Relaxed structures: Ia-3 Sc2O3(100) on Ibam Ba2ZnSb2(010)

1 cell of Sc2O3(100) on 2 of Ba2ZnSb2(010), with [010] along [101]; the film is strained by +3.5% and +0.1% in the plane and −1.6% along its normal. The learned potential PET-MAD placed the film on the substrate, for up to three pairs of terminations. DFT then relaxed up to 6 Å on each side of the interface, with the rest of the substrate held and the rest of the film rigid, and the same atoms of each slab alone.

The interface (32 Ba, 96 O, 32 Sb, 64 Sc and 16 Zn atoms), relaxed in r2SCAN+rVV10:
240
Lattice="6.9684 7.2047 0 -6.9684 7.2047 0 0 0 60.48" pbc="T T F"
Ba 0.003 5.69 6.698
Ba -3.479 8.738 6.7
Ba 3.49 8.738 6.7
Ba 0.003 12.895 6.698
Sb 0.005 2.134 7.045
Sb -3.48 5.096 7.044
Sb 3.488 5.096 7.044
Sb 0.005 9.339 7.045
Zn -1.739 3.614 8.617
Zn 1.747 3.612 8.615
Zn -1.739 10.819 8.617
Zn 1.747 10.817 8.615
Sb 0.005 5.089 10.134
Sb -3.478 9.333 10.133
Sb 3.49 9.333 10.133
Sb 0.005 12.294 10.134
Ba 0.007 1.453 10.543
Ba -3.482 5.762 10.547
Ba 3.486 5.762 10.547
Ba 0.007 8.658 10.543
Ba 0 5.066 13.714
Ba -3.484 9.344 13.714
Ba 3.484 9.344 13.714
Ba 0 12.271 13.714
Sb 0 1.48 14.088
Sb -3.484 5.725 14.088
Sb 3.484 5.725 14.088
Sb 0 8.684 14.088
Zn -5.226 7.205 15.653
Zn -1.742 7.205 15.653
Zn 1.742 7.205 15.653
Zn 5.226 7.205 15.653
Sb 0 5.725 17.218
Sb -3.484 8.684 17.218
Sb 3.484 8.684 17.218
Sb 0 12.93 17.218
Ba 0 2.139 17.592
Ba -3.484 5.066 17.592
Ba 3.484 5.066 17.592
Ba 0 9.344 17.592
Ba 0 5.741 20.801
Ba -3.484 8.668 20.801
Ba 3.484 8.668 20.801
Ba 0 12.946 20.801
Sb 0 2.123 21.175
Sb -3.484 5.082 21.175
Sb 3.484 5.082 21.175
Sb 0 9.328 21.175
Zn -1.742 3.602 22.74
Zn 1.742 3.602 22.74
Zn -1.742 10.807 22.74
Zn 1.742 10.807 22.74
Sb 0 5.082 24.305
Sb -3.484 9.327 24.305
Sb 3.484 9.328 24.305
Sb 0 12.287 24.305
Ba 0 1.464 24.679
Ba -3.484 5.741 24.679
Ba 3.484 5.741 24.679
Ba 0 8.668 24.679
Ba -0.003 12.524 27.721
Ba -0.134 4.924 27.921
Ba -3.508 9.236 27.904
Ba 3.432 9.21 27.88
Sb -0.14 8.409 28.083
Sb 0.006 1.494 28.288
Sb 3.566 5.651 28.337
Sb -3.608 5.57 28.621
Zn 1.547 7.025 29.795
Zn 5.321 7.407 29.968
Zn -1.729 7.083 30.1
Zn -5.274 7.293 30.068
Ba 0.36 10.437 30.709
Sb 3.074 8.534 31.268
Sb 0.101 5.426 31.413
Sb -3.429 8.837 31.399
Ba 3.862 5.133 31.76
Sb 0.004 13.637 31.927
Ba -1.246 2.473 32.542
O 0.077 9.289 32.718
Ba -3.535 5.559 33.13
Sc -1.504 8.718 33.719
Sc 1.484 5.345 33.987
Sc -5.093 8.958 34.002
Sc 1.622 9.101 33.989
O 3.42 5.407 34.536
O -0.117 1.67 34.625
O 1.869 11.096 34.616
O -1.878 3.96 34.689
O 1.351 7.108 34.687
O -3.167 9.381 34.7
O -1.773 7.049 34.775
O 1.51 3.611 34.977
O -4.982 7.303 35.065
O 3.332 8.89 35.178
O -0.102 9.209 35.308
Sc -0.382 3.364 35.907
Sc 3.468 3.756 35.949
Sc 3.206 7.064 35.917
Sc 3.512 10.752 35.915
Sc 0.077 0.218 35.98
Sc 0.368 11.035 36.035
Sc -0.11 7.316 36.124
Sc -3.249 7.556 36.112
O 0.061 5.301 36.811
O 5.102 7.316 36.829
O -1.61 10.906 36.85
O -3.56 5.607 36.875
O 0.267 12.834 37.142
O 0.3 1.735 37.262
O 3.248 5.362 37.326
O 1.622 7.574 37.293
O -3.811 9.268 37.269
O 1.824 10.545 37.298
O -1.892 3.384 37.389
O -1.666 7.501 37.506
Sc -1.769 5.417 38.027
Sc 5.231 5.496 37.987
Sc -1.515 1.583 38.39
Sc -4.969 5.218 38.365
Sc 1.485 5.735 38.38
Sc -2.007 9.392 38.398
Sc 1.734 9.057 38.749
Sc 1.737 1.893 38.766
O 1.868 3.919 39.393
O -5.374 7.025 39.393
O -0.246 8.926 39.425
O 3.71 9.223 39.426
O -3.183 5.367 39.53
O -0.323 5.577 39.53
O 5.3 6.953 39.528
O -1.837 11.197 39.528
O -0.081 2.009 39.912
O 1.882 7.213 39.887
O -3.425 8.936 39.911
O 1.581 10.937 39.887
Sc -0.011 0.07 40.8
Sc -3.493 3.673 40.8
Sc 3.473 3.673 40.799
Sc 0.23 3.931 40.787
Sc -3.736 7.017 40.786
Sc -0.008 7.274 40.8
Sc 3.715 7.534 40.813
Sc -0.251 10.617 40.813
O -1.603 3.61 41.713
O 3.405 5.612 41.689
O -1.903 7.334 41.711
O 0.06 12.537 41.689
O 1.816 3.35 42.072
O -5.321 7.596 42.07
O 0.3 8.97 42.07
O 3.161 9.18 42.069
O -3.731 5.326 42.174
O 0.226 5.62 42.173
O 5.353 7.522 42.206
O -1.891 10.627 42.206
Sc -1.752 5.473 42.882
Sc 5.216 5.473 42.859
Sc -1.996 2.134 43.219
Sc 1.976 5.21 43.223
Sc -5.481 5.737 43.223
Sc -1.509 8.81 43.219
Sc 1.732 1.872 43.559
Sc 1.731 9.076 43.583
O 1.595 7.025 44.235
O 1.868 11.124 44.235
O -0.246 1.722 44.267
O -3.259 9.223 44.269
O -1.837 3.992 44.371
O 3.785 5.367 44.373
O -1.669 6.953 44.37
O -0.323 12.782 44.373
O 1.581 3.733 44.73
O -5.087 7.213 44.729
O 3.543 8.936 44.753
O -0.081 9.214 44.754
Sc -0.008 0.069 45.643
Sc -3.495 3.673 45.642
Sc 3.475 3.673 45.642
Sc 3.233 7.017 45.629
Sc -0.011 7.275 45.642
Sc 0.23 11.136 45.63
Sc -0.251 3.412 45.655
Sc -3.254 7.534 45.656
O 0.06 5.333 46.532
O -3.564 5.612 46.531
O 5.066 7.334 46.554
O -1.603 10.815 46.555
O 0.3 1.765 46.912
O 1.647 7.596 46.913
O -3.807 9.18 46.912
O 1.816 10.555 46.914
O -1.891 3.422 47.049
O 3.237 5.326 47.017
O -1.616 7.522 47.049
O 0.226 12.825 47.016
Sc -1.757 5.445 47.699
Sc 5.209 5.483 47.704
Sc 1.501 5.684 48.049
Sc -2.016 9.336 48.049
Sc -1.513 1.613 48.061
Sc -4.988 5.207 48.054
Sc 1.735 1.963 48.401
Sc 1.737 9.035 48.413
O -5.346 7.083 48.97
O 1.892 3.937 49.063
O 3.688 9.206 49.112
O -1.857 11.186 49.122
O -0.329 5.553 49.17
O 5.328 6.968 49.181
O -3.216 5.314 49.285
O -0.243 8.895 49.273
O -3.396 8.936 49.541
O -0.092 2.043 49.567
O 1.878 7.157 49.554
O 1.584 10.885 49.581
Sc -0.39 10.7 50.326
Sc 0.07 0.147 50.38
Sc -3.747 7.145 50.363
Sc -0.041 7.058 50.39
Sc 3.712 7.366 50.472
Sc 3.384 10.799 50.482
Sc 0.426 3.874 50.63
Sc 3.452 3.643 50.695
O 0.046 12.559 51.133
O 3.674 5.602 51.343
O -1.934 7.114 51.264
O 1.843 3.19 51.648
O -1.538 3.563 51.578
O -5.253 7.38 51.673
O 0.154 5.66 51.837
O 3.235 9.049 51.758
O -1.713 10.64 51.804
O 5.522 7.566 51.871
O -3.75 4.926 52.2
Sc -1.734 5.505 52.285
Sc -1.554 12.545 52.436
Sc 4.9 9.184 52.601
Sc 1.372 12.929 52.638
O -0.153 12.808 53.797

The strained slab of Ia-3 Sc2O3(100) alone (96 O and 64 Sc atoms), relaxed in r2SCAN+rVV10:
160
Lattice="6.9684 7.2047 0 -6.9684 7.2047 0 0 0 34.56" pbc="T T F"
O 0.122 8.953 6.696
Sc 2.054 5.353 7.896
Sc -1.408 8.809 7.851
Sc 1.522 9.206 8.06
Sc 1.712 1.832 8.214
O -3.24 9.61 8.32
O 1.419 6.969 8.624
O -0.174 1.688 8.665
O 3.71 5.491 8.746
O 1.684 11.123 8.687
O -1.86 4.15 8.849
O -1.736 7.162 8.836
O 1.526 3.781 8.939
O -5.061 7.437 9.245
O 3.259 8.943 9.156
O -0.072 9.19 9.356
Sc -3.476 3.7 9.799
Sc -0.437 3.474 9.877
Sc 3.543 3.741 10.029
Sc 3.227 7.177 10.022
Sc 0.017 0.28 10.101
Sc -0.092 7.2 10.114
Sc -3.244 7.409 10.136
Sc 0.362 11.045 10.168
O 0.07 5.302 10.934
O 5.064 7.382 10.943
O -1.612 10.859 10.919
O -3.592 5.608 10.955
O -3.785 9.235 11.225
O 0.219 12.854 11.229
O 0.304 1.787 11.329
O 1.617 7.582 11.317
O -1.922 3.402 11.428
O 3.251 5.335 11.395
O 1.83 10.56 11.374
O -1.646 7.469 11.532
Sc -1.762 5.386 12.095
Sc 5.209 5.51 12.085
Sc -1.525 1.652 12.447
Sc -4.979 5.212 12.446
Sc 1.486 5.731 12.439
Sc -2.002 9.342 12.447
Sc 1.732 1.897 12.801
Sc 1.736 9.065 12.795
O 1.865 3.918 13.452
O -5.376 7.024 13.453
O -0.249 8.925 13.485
O 3.707 9.222 13.486
O -3.185 5.366 13.59
O -0.326 5.576 13.59
O 5.297 6.952 13.587
O -1.84 11.196 13.588
O 1.879 7.212 13.946
O 1.579 10.936 13.947
O -0.084 2.008 13.971
O -3.427 8.935 13.97
Sc 0.228 3.93 14.847
Sc -3.738 7.015 14.846
Sc -0.013 0.069 14.86
Sc -3.496 3.672 14.859
Sc 3.471 3.672 14.859
Sc -0.011 7.273 14.86
Sc 3.712 7.533 14.873
Sc -0.254 10.616 14.872
O 3.402 5.611 15.748
O 0.058 12.536 15.749
O -1.605 3.609 15.772
O -1.905 7.333 15.771
O 1.813 3.349 16.131
O -5.324 7.595 16.13
O 0.298 8.969 16.129
O 3.159 9.179 16.129
O -3.734 5.325 16.234
O 0.224 5.619 16.233
O 5.35 7.521 16.266
O -1.894 10.626 16.266
Sc -1.755 5.472 16.942
Sc 5.214 5.471 16.919
Sc -1.999 2.133 17.279
Sc 1.974 5.208 17.282
Sc -5.483 5.736 17.282
Sc -1.512 8.809 17.279
Sc 1.73 1.871 17.619
Sc 1.729 9.075 17.643
O -0.249 1.72 18.327
O 1.592 7.024 18.295
O -3.261 9.221 18.328
O 1.865 11.123 18.295
O -1.84 3.991 18.43
O 3.783 5.366 18.433
O -1.671 6.952 18.43
O -0.326 12.781 18.432
O 1.579 3.732 18.789
O -5.089 7.212 18.789
O 3.541 8.935 18.813
O -0.084 9.213 18.814
Sc -0.011 0.068 19.703
Sc -0.254 3.411 19.715
Sc -3.497 3.672 19.701
Sc 3.473 3.672 19.702
Sc 3.23 7.015 19.689
Sc -0.013 7.274 19.702
Sc -3.256 7.533 19.715
Sc 0.228 11.135 19.689
O 0.057 5.332 20.591
O -3.566 5.611 20.591
O 5.063 7.333 20.613
O -1.605 10.814 20.615
O 0.298 1.764 20.972
O 1.645 7.595 20.973
O -3.809 9.179 20.971
O 1.813 10.554 20.974
O -1.894 3.421 21.108
O 3.235 5.325 21.077
O -1.618 7.521 21.109
O 0.224 12.823 21.075
Sc -1.76 5.444 21.759
Sc 5.207 5.482 21.763
Sc -1.515 1.611 22.121
Sc -4.991 5.206 22.114
Sc 1.499 5.683 22.109
Sc -2.018 9.335 22.109
Sc 1.732 1.962 22.461
Sc 1.735 9.034 22.473
O -5.348 7.082 23.03
O 1.889 3.936 23.123
O -0.332 5.552 23.23
O 5.325 6.967 23.241
O 3.686 9.205 23.172
O -1.859 11.185 23.182
O -3.219 5.313 23.345
O -0.245 8.894 23.333
O -0.095 2.042 23.627
O 1.876 7.156 23.614
O -3.398 8.935 23.601
O 1.582 10.884 23.64
Sc 0.068 0.146 24.439
Sc -3.749 7.144 24.423
Sc -0.043 7.057 24.45
Sc -0.392 10.699 24.386
Sc 3.71 7.365 24.532
Sc 3.381 10.798 24.541
Sc 0.423 3.873 24.689
Sc 3.45 3.642 24.755
O 0.044 12.558 25.193
O -1.936 7.113 25.323
O 3.671 5.601 25.403
O -1.54 3.562 25.637
O 1.84 3.189 25.708
O -5.256 7.379 25.733
O 3.233 9.048 25.818
O 0.151 5.659 25.897
O 5.52 7.565 25.931
O -1.716 10.639 25.864
O -3.752 4.924 26.26
Sc -1.736 5.504 26.345
Sc -1.557 12.544 26.495
Sc 4.897 9.183 26.661
Sc 1.369 12.928 26.697
O -0.156 12.807 27.857

The interface (32 Ba, 96 O, 32 Sb, 64 Sc and 16 Zn atoms), relaxed in r2SCAN+rVV10:
240
Lattice="6.9684 7.2047 0 -6.9684 7.2047 0 0 0 60.48" pbc="T T F"
Ba 0.003 5.69 6.559
Ba -3.479 8.738 6.561
Ba 3.49 8.738 6.561
Ba 0.003 12.895 6.559
Sb 0.005 2.134 6.906
Sb -3.48 5.096 6.905
Sb 3.488 5.096 6.905
Sb 0.005 9.339 6.906
Zn -1.739 3.614 8.478
Zn 1.747 3.612 8.476
Zn -1.739 10.819 8.478
Zn 1.747 10.817 8.476
Sb 0.005 5.089 9.995
Sb -3.478 9.333 9.994
Sb 3.49 9.333 9.994
Sb 0.005 12.294 9.995
Ba 0.007 1.453 10.404
Ba -3.482 5.762 10.408
Ba 3.486 5.762 10.408
Ba 0.007 8.658 10.404
Ba 0 5.066 13.575
Ba -3.484 9.344 13.575
Ba 3.484 9.344 13.575
Ba 0 12.271 13.575
Sb 0 1.48 13.949
Sb -3.484 5.725 13.949
Sb 3.484 5.725 13.949
Sb 0 8.684 13.949
Zn -5.226 7.205 15.514
Zn -1.742 7.205 15.514
Zn 1.742 7.205 15.514
Zn 5.226 7.205 15.514
Sb 0 5.725 17.08
Sb -3.484 8.684 17.08
Sb 3.484 8.684 17.08
Sb 0 12.93 17.08
Ba 0 2.139 17.453
Ba -3.484 5.066 17.453
Ba 3.484 5.066 17.453
Ba 0 9.344 17.453
Ba 0 5.741 20.662
Ba -3.484 8.668 20.662
Ba 3.484 8.668 20.662
Ba 0 12.946 20.662
Sb 0 2.123 21.036
Sb -3.484 5.082 21.036
Sb 3.484 5.082 21.036
Sb 0 9.328 21.036
Zn -1.742 3.602 22.601
Zn 1.742 3.602 22.601
Zn -1.742 10.807 22.601
Zn 1.742 10.807 22.601
Sb 0 5.082 24.166
Sb -3.484 9.327 24.166
Sb 3.484 9.328 24.166
Sb 0 12.287 24.166
Ba 0 1.464 24.54
Ba -3.484 5.741 24.54
Ba 3.484 5.741 24.54
Ba 0 8.668 24.54
Ba 0.031 5.223 27.603
Ba -3.527 9.15 27.719
Ba 3.481 9.295 27.705
Ba 0.003 12.438 27.829
Sb -3.412 5.663 27.903
Sb 3.508 5.78 28.066
Sb -0.051 8.801 28.397
Sb -0.004 1.726 28.461
Zn -1.82 7.119 29.717
Zn 1.735 7.238 29.778
Zn 5.191 7.344 29.911
Zn -5.637 7.643 30.361
Ba -3.831 4.676 31
Ba 3.247 4.24 31.09
Sb -0.274 5.343 31.132
Sb 3.397 8.499 31.436
Sb -0.22 12.898 31.509
Sb -3.392 8.059 31.712
Ba 0.117 9.232 32.513
O -0.237 6.651 32.766
O 2.875 5.572 32.986
Ba -0.512 2.467 33.315
Sc 4.389 6.544 33.789
Sc -1.95 6.169 33.912
Sc 1.303 6.155 34.109
Sc -5.875 6.2 34.174
O -2.102 4.288 34.682
O 1.274 8.231 34.727
O 1.017 4.181 34.799
O -3.793 6.388 34.752
O 4.679 8.289 34.838
O -0.91 13.202 34.832
O -5.985 7.947 35.169
O 1.28 11.721 35.223
O 2.977 6.191 35.442
O -0.575 6.355 35.39
Sc -3.786 4.654 36.029
Sc 2.906 8.15 36.024
Sc -4.103 7.916 36.128
Sc 2.618 4.301 36.154
Sc -0.558 4.446 36.153
Sc 6.13 7.739 36.196
Sc -0.263 8.191 36.175
Sc -0.55 11.686 36.169
O -0.489 2.481 36.996
O 2.843 10.022 36.989
O -2.177 7.927 37.055
O -2.475 11.694 37.064
O -4.31 9.678 37.297
O 1.096 4.756 37.435
O -4.377 6.32 37.366
O 1.314 7.741 37.424
O -0.34 9.958 37.383
O -0.267 13.3 37.421
O -2.194 4.661 37.487
O 4.527 7.822 37.558
Sc -2.324 9.817 38.122
Sc -2.315 2.626 38.165
Sc 0.924 2.876 38.517
Sc 4.876 5.969 38.535
Sc -2.553 6.475 38.52
Sc 1.432 9.573 38.516
Sc -5.796 6.213 38.907
Sc 1.183 6.25 38.885
O -5.662 8.276 39.532
O 1.033 11.382 39.532
O -0.808 6.079 39.564
O 3.148 6.375 39.565
O -0.885 2.729 39.669
O -2.399 8.35 39.667
O 3.224 9.724 39.669
O -2.23 11.31 39.667
O 1.32 4.365 40.026
O -3.986 6.088 40.05
O 1.02 8.09 40.026
O -0.643 13.571 40.051
Sc -0.331 1.084 40.926
Sc -0.57 4.426 40.939
Sc -4.057 8.03 40.938
Sc 2.914 8.03 40.938
Sc 2.671 11.374 40.925
Sc -0.572 11.632 40.939
Sc 3.153 4.686 40.952
Sc -0.813 7.769 40.952
O -2.464 4.486 41.85
O -0.502 9.69 41.828
O -4.125 9.97 41.828
O 4.804 7.967 41.852
O -0.261 6.122 42.209
O 2.6 6.333 42.208
O -5.714 7.707 42.211
O 1.086 11.953 42.209
O -0.336 2.772 42.312
O -2.453 7.779 42.345
O 2.676 9.683 42.313
O -2.177 11.879 42.346
Sc -2.314 2.626 43.021
Sc -2.314 9.83 42.998
Sc 1.415 2.362 43.362
Sc -2.071 5.962 43.358
Sc 4.41 6.491 43.358
Sc 0.926 10.094 43.362
Sc -5.798 6.229 43.698
Sc 1.17 6.229 43.722
O 1.033 4.178 44.374
O -3.82 6.375 44.408
O 1.306 8.276 44.374
O -0.808 13.283 44.406
O -2.23 4.105 44.509
O 4.57 8.35 44.51
O -3.744 9.724 44.512
O -0.885 9.934 44.512
O 2.982 6.088 44.892
O -0.643 6.366 44.893
O -5.949 8.09 44.869
O 1.32 11.57 44.868
Sc 2.671 4.169 45.768
Sc -0.572 4.427 45.781
Sc -3.815 4.686 45.795
Sc 6.156 7.769 45.794
Sc -4.055 8.03 45.781
Sc 2.912 8.03 45.781
Sc -0.331 8.288 45.769
Sc -0.57 11.631 45.782
O -0.502 2.485 46.671
O -2.164 7.967 46.694
O 2.843 9.97 46.67
O -2.464 11.691 46.693
O 1.086 4.748 47.052
O -4.368 6.333 47.051
O 1.254 7.707 47.053
O -0.261 13.327 47.051
O -2.177 4.674 47.188
O 4.515 7.779 47.188
O -4.293 9.683 47.156
O -0.336 9.977 47.155
Sc -2.314 2.625 47.817
Sc -2.316 9.831 47.808
Sc 0.951 2.867 48.2
Sc 4.909 5.968 48.197
Sc -2.57 6.488 48.197
Sc 1.388 9.588 48.199
Sc -5.8 6.228 48.521
Sc 1.17 6.228 48.622
O -5.68 8.231 49.139
O 1.047 11.427 49.141
O -2.468 8.349 49.249
O -2.164 11.31 49.249
O -0.859 2.718 49.345
O 3.196 9.738 49.345
O -0.824 6.1 49.444
O 3.162 6.356 49.444
O 1.284 4.397 49.726
O -3.974 6.063 49.694
O 1.055 8.059 49.726
O -0.657 13.597 49.694
Sc -0.643 4.296 50.53
Sc 3.308 4.462 50.524
Sc -0.972 7.993 50.523
Sc 2.981 8.159 50.531
Sc -0.25 0.977 50.572
Sc 2.587 11.478 50.571
Sc -4.017 7.921 50.712
Sc -0.615 11.735 50.709
O -0.492 9.765 51.289
O -4.14 9.893 51.285
O -2.507 4.217 51.364
O 4.843 8.235 51.362
O -5.743 7.827 51.87
O -2.371 7.859 51.896
O -2.261 11.797 51.897
O 1.11 11.832 51.866
O -0.293 3.068 52.213
O 2.633 9.386 52.217
Sc -2.316 2.623 52.435
Sc 1.567 2.35 52.811
Sc 0.768 10.107 52.813
Sc -2.314 9.833 52.89
O -3.963 9.817 53.974
O -0.67 9.846 53.98

The strained slab of Ia-3 Sc2O3(100) alone (96 O and 64 Sc atoms), relaxed in r2SCAN+rVV10:
160
Lattice="6.9684 7.2047 0 -6.9684 7.2047 0 0 0 34.56" pbc="T T F"
O -0.465 6.183 6.653
O 2.815 6.26 6.652
Sc 1.175 6.221 7.737
Sc -1.913 5.923 7.809
Sc 4.263 6.52 7.808
Sc -5.792 6.222 8.179
O -3.763 6.65 8.444
O -0.854 13 8.446
O 1.122 4.248 8.738
O 1.229 8.193 8.739
O -2.243 4.207 8.772
O 4.593 8.235 8.772
O 3.01 6.154 9.346
O -0.659 6.286 9.346
O -5.982 7.8 9.275
O 1.365 11.847 9.274
Sc -0.527 4.317 9.924
Sc 2.878 8.123 9.925
Sc 2.519 4.383 10.109
Sc -3.726 4.581 10.059
Sc -4.124 7.882 10.102
Sc 6.076 7.859 10.058
Sc -0.167 8.058 10.11
Sc -0.492 11.764 10.101
O -0.484 2.451 10.943
O -2.195 7.989 10.917
O 2.836 9.989 10.943
O -2.422 11.657 10.916
O -4.303 9.697 11.195
O -0.314 9.949 11.194
O -4.338 6.311 11.302
O -0.278 13.334 11.302
O 1.028 4.746 11.386
O 1.324 7.695 11.387
O -2.18 4.628 11.493
O 4.532 7.811 11.493
Sc -2.308 9.823 12.013
Sc -2.308 2.618 12.109
Sc 0.92 2.875 12.434
Sc 4.879 5.974 12.434
Sc -2.526 6.466 12.434
Sc 1.432 9.565 12.436
Sc -5.792 6.22 12.822
Sc 1.177 6.22 12.829
O -0.801 6.071 13.484
O 3.155 6.368 13.485
O -5.655 8.269 13.452
O 1.04 11.375 13.452
O -0.878 2.722 13.589
O -2.392 8.342 13.587
O 3.231 9.717 13.59
O -2.223 11.303 13.587
O 1.327 4.358 13.946
O 1.026 8.082 13.946
O -3.98 6.081 13.97
O -0.636 13.564 13.971
Sc -0.325 1.076 14.846
Sc 2.678 11.366 14.846
Sc -0.563 4.419 14.859
Sc 3.16 4.679 14.872
Sc -0.806 7.762 14.872
Sc -4.05 8.023 14.858
Sc 2.92 8.023 14.859
Sc -0.566 11.624 14.859
O -0.495 9.683 15.748
O -4.118 9.962 15.748
O -2.458 4.479 15.77
O 4.811 7.96 15.772
O -0.254 6.115 16.129
O 2.607 6.326 16.128
O -5.708 7.7 16.131
O 1.093 11.946 16.13
O -0.329 2.765 16.232
O 2.682 9.676 16.234
O -2.446 7.772 16.265
O -2.17 11.872 16.266
Sc -2.307 2.618 16.941
Sc -2.307 9.822 16.918
Sc 1.421 2.355 17.282
Sc -2.064 5.955 17.278
Sc 4.417 6.484 17.278
Sc 0.933 10.087 17.282
Sc -5.791 6.222 17.618
Sc 1.177 6.221 17.642
O 1.04 4.17 18.295
O -3.813 6.368 18.328
O 1.313 8.269 18.294
O -0.801 13.276 18.326
O -2.223 4.098 18.429
O 4.576 8.342 18.43
O -3.738 9.717 18.432
O -0.878 9.927 18.432
O 2.989 6.081 18.812
O -0.636 6.359 18.813
O -5.942 8.082 18.789
O 1.327 11.563 18.788
Sc 2.678 4.162 19.688
Sc -0.566 4.42 19.701
Sc -3.809 4.679 19.715
Sc 6.162 7.762 19.714
Sc -4.048 8.023 19.701
Sc 2.918 8.023 19.701
Sc -0.325 8.281 19.689
Sc -0.563 11.624 19.702
O -0.495 2.478 20.591
O -2.158 7.96 20.614
O 2.85 9.962 20.59
O -2.458 11.684 20.613
O 1.092 4.741 20.972
O -4.362 6.326 20.971
O 1.261 7.7 20.973
O -0.255 13.32 20.971
O -2.17 4.667 21.108
O 4.522 7.772 21.108
O -4.286 9.676 21.076
O -0.329 9.97 21.075
Sc -2.308 2.618 21.737
Sc -2.309 9.824 21.728
Sc 0.958 2.86 22.12
Sc 4.916 5.96 22.117
Sc -2.564 6.48 22.117
Sc 1.395 9.58 22.12
Sc -5.793 6.22 22.441
Sc 1.177 6.221 22.542
O -5.673 8.224 23.059
O 1.054 11.42 23.061
O -2.462 8.342 23.17
O -2.157 11.303 23.17
O -0.853 2.711 23.266
O 3.202 9.73 23.265
O -0.817 6.092 23.364
O 3.169 6.348 23.364
O 1.29 4.39 23.646
O -3.967 6.056 23.615
O 1.062 8.052 23.646
O -0.651 13.589 23.614
Sc -0.636 4.289 24.45
Sc 3.314 4.455 24.444
Sc -0.965 7.986 24.443
Sc -0.244 0.97 24.492
Sc 2.988 8.152 24.451
Sc 2.593 11.47 24.491
Sc -4.011 7.914 24.632
Sc -0.608 11.728 24.629
O -0.486 9.758 25.209
O -4.134 9.886 25.206
O -2.5 4.21 25.284
O 4.85 8.228 25.282
O -5.736 7.82 25.79
O -2.364 7.852 25.816
O -2.254 11.789 25.817
O 1.116 11.825 25.786
O -0.286 3.06 26.133
O 2.64 9.379 26.137
Sc -2.309 2.616 26.355
Sc 1.573 2.343 26.731
Sc 0.775 10.1 26.733
Sc -2.308 9.826 26.81
O -3.957 9.81 27.895
O -0.664 9.839 27.9
